Relaxed structures from a DFT study of PH adsorbed on Mo/N-terminated β-Mo2N(001)

They can include metastable forms and reference structures, such as a clean host or a free molecule. Learned potentials proposed many of the starting structures, and made any amorphous part.

A slab (HMo72N36P), relaxed in rev-vdW-DF2 with the first 72 atoms held:
110
Lattice="12.0037 0 0 -3.0009 9.0027 0 0 0 25" pbc="T T F"
Mo 1.511 1.5 6
Mo 7.512 1.5 6
Mo -1.49 4.501 6
Mo 4.511 4.501 6
Mo 1.51 7.502 6
Mo 7.512 7.502 6
N 0.01 0 6.094
N 6.012 0 6.094
N 3.011 3.001 6.094
N 9.013 3.001 6.094
N 0.01 6.002 6.094
N 6.012 6.002 6.094
Mo 4.511 1.5 6.189
Mo 10.513 1.5 6.189
Mo 1.511 4.501 6.189
Mo 7.512 4.501 6.189
Mo -1.49 7.502 6.189
Mo 4.511 7.502 6.189
Mo 3.011 0 7.997
Mo 9.013 0 7.997
Mo 0.01 3.001 7.997
Mo 6.012 3.001 7.997
Mo 3.011 6.002 7.997
Mo 9.013 6.002 7.997
N 1.511 1.5 8.091
N 7.512 1.5 8.091
N -1.49 4.501 8.091
N 4.511 4.501 8.091
N 1.51 7.502 8.091
N 7.512 7.502 8.091
Mo 0.01 0 8.185
Mo 6.012 0 8.185
Mo 3.011 3.001 8.185
Mo 9.013 3.001 8.185
Mo 0.01 6.002 8.185
Mo 6.012 6.002 8.185
Mo 4.511 1.5 9.993
Mo 10.513 1.5 9.993
Mo 1.511 4.501 9.993
Mo 7.512 4.501 9.993
Mo -1.49 7.502 9.993
Mo 4.511 7.502 9.993
N 3.011 0 10.088
N 9.013 0 10.088
N 0.01 3.001 10.088
N 6.012 3.001 10.088
N 3.011 6.002 10.088
N 9.013 6.002 10.088
Mo 1.511 1.5 10.182
Mo 7.512 1.5 10.182
Mo -1.49 4.501 10.182
Mo 4.511 4.501 10.182
Mo 1.51 7.502 10.182
Mo 7.512 7.502 10.182
Mo 0.01 0 11.99
Mo 6.012 0 11.99
Mo 3.011 3.001 11.99
Mo 9.013 3.001 11.99
Mo 0.01 6.002 11.99
Mo 6.012 6.002 11.99
N 4.511 1.5 12.084
N 10.513 1.5 12.084
N 1.511 4.501 12.084
N 7.512 4.501 12.084
N -1.49 7.502 12.084
N 4.511 7.502 12.084
Mo 3.011 0 12.178
Mo 9.013 0 12.178
Mo 0.01 3.001 12.178
Mo 6.012 3.001 12.178
Mo 3.011 6.002 12.178
Mo 9.013 6.002 12.178
N -0.004 0.014 14.057
N 3.019 2.993 14.058
N 9.013 3.003 14.059
N 0.004 6.008 14.058
N 6.014 5.997 14.058
N 3.028 8.987 14.056
Mo 1.511 1.518 14.153
Mo 4.51 1.486 14.249
Mo 7.528 1.486 14.163
Mo -1.481 4.507 14.155
Mo 1.511 4.501 14.228
Mo 4.504 4.494 14.154
Mo -1.489 7.515 14.249
Mo 1.513 7.483 14.152
Mo 7.5 7.512 14.163
Mo 10.473 1.469 14.255
Mo 7.514 4.502 14.268
Mo 4.552 7.533 14.255
Mo 3.012 0 15.983
Mo 6.007 0.03 16.049
Mo 9.013 0 15.99
Mo 6.012 2.988 15.981
Mo 0.068 3.066 16.044
Mo 2.955 5.935 16.043
Mo 9.014 6.014 15.983
Mo -2.988 8.975 16.05
Mo 8.991 2.995 16.054
Mo 2.948 3.051 16.097
Mo 0.07 5.949 16.097
Mo 6.031 6.01 16.054
N 1.507 1.45 16.282
N 7.523 1.488 16.346
N 4.575 4.484 16.279
N 10.451 4.516 16.281
N 7.503 7.514 16.346
N 1.514 7.55 16.279
P 1.511 4.502 17.572
H 1.51 4.502 19.005

A slab (HMo72N36P), relaxed in rev-vdW-DF2 with the first 72 atoms held:
110
Lattice="12.0037 0 0 -3.0009 9.0027 0 0 0 25" pbc="T T F"
Mo 1.511 1.5 6
Mo 7.512 1.5 6
Mo -1.49 4.501 6
Mo 4.511 4.501 6
Mo 1.51 7.502 6
Mo 7.512 7.502 6
N 0.01 0 6.094
N 6.012 0 6.094
N 3.011 3.001 6.094
N 9.013 3.001 6.094
N 0.01 6.002 6.094
N 6.012 6.002 6.094
Mo 4.511 1.5 6.188
Mo 10.513 1.5 6.188
Mo 1.511 4.501 6.188
Mo 7.512 4.501 6.188
Mo -1.49 7.502 6.188
Mo 4.511 7.502 6.188
Mo 3.011 0 7.997
Mo 9.013 0 7.997
Mo 0.01 3.001 7.997
Mo 6.012 3.001 7.997
Mo 3.011 6.002 7.997
Mo 9.013 6.002 7.997
N 1.511 1.5 8.091
N 7.512 1.5 8.091
N -1.49 4.501 8.091
N 4.511 4.501 8.091
N 1.51 7.502 8.091
N 7.512 7.502 8.091
Mo 0.01 0 8.185
Mo 6.012 0 8.185
Mo 3.011 3.001 8.185
Mo 9.013 3.001 8.185
Mo 0.01 6.002 8.185
Mo 6.012 6.002 8.185
Mo 4.511 1.5 9.993
Mo 10.513 1.5 9.993
Mo 1.511 4.501 9.993
Mo 7.512 4.501 9.993
Mo -1.49 7.502 9.993
Mo 4.511 7.502 9.993
N 3.011 0 10.088
N 9.013 0 10.088
N 0.01 3.001 10.088
N 6.012 3.001 10.088
N 3.011 6.002 10.088
N 9.013 6.002 10.088
Mo 1.511 1.5 10.182
Mo 7.512 1.5 10.182
Mo -1.49 4.501 10.182
Mo 4.511 4.501 10.182
Mo 1.51 7.502 10.182
Mo 7.512 7.502 10.182
Mo 0.01 0 11.99
Mo 6.012 0 11.99
Mo 3.011 3.001 11.99
Mo 9.013 3.001 11.99
Mo 0.01 6.002 11.99
Mo 6.012 6.002 11.99
N 4.511 1.5 12.084
N 10.513 1.5 12.084
N 1.511 4.501 12.084
N 7.512 4.501 12.084
N -1.49 7.502 12.084
N 4.511 7.502 12.084
Mo 3.011 0 12.178
Mo 9.013 0 12.178
Mo 0.01 3.001 12.178
Mo 6.012 3.001 12.178
Mo 3.011 6.002 12.178
Mo 9.013 6.002 12.178
N 6.014 0.004 14.062
N 3.009 2.998 14.062
N 9.002 3.01 14.068
N 0.021 5.986 14.059
N 6 6.017 14.058
N -2.981 8.993 14.069
Mo 1.498 1.497 14.173
Mo 7.527 1.503 14.172
Mo 10.508 1.496 14.16
Mo -1.489 4.481 14.168
Mo 4.502 4.51 14.159
Mo 1.519 7.494 14.16
Mo 7.51 7.524 14.166
Mo 4.51 1.499 14.271
Mo 1.55 4.532 14.263
Mo 7.512 4.517 14.256
Mo -1.491 7.484 14.256
Mo 4.466 7.466 14.257
H 10.607 1.586 16.022
Mo 6.014 3.01 15.991
Mo 3.011 6.002 15.991
Mo 9.012 6.001 15.995
Mo 0.008 8.994 15.991
Mo 9.062 0.057 16.087
Mo 11.934 0.073 16.105
Mo 9.094 2.927 16.105
Mo -0.025 2.958 16.086
Mo 3.035 3.016 16.06
Mo 0.017 6.029 16.054
Mo 6.007 5.979 16.053
Mo 2.992 8.99 16.058
N 1.57 1.49 16.309
N 7.45 1.513 16.307
N 4.505 4.513 16.348
N -1.485 4.55 16.308
N 1.52 7.493 16.348
N 7.51 7.451 16.307
P 10.466 1.455 17.789
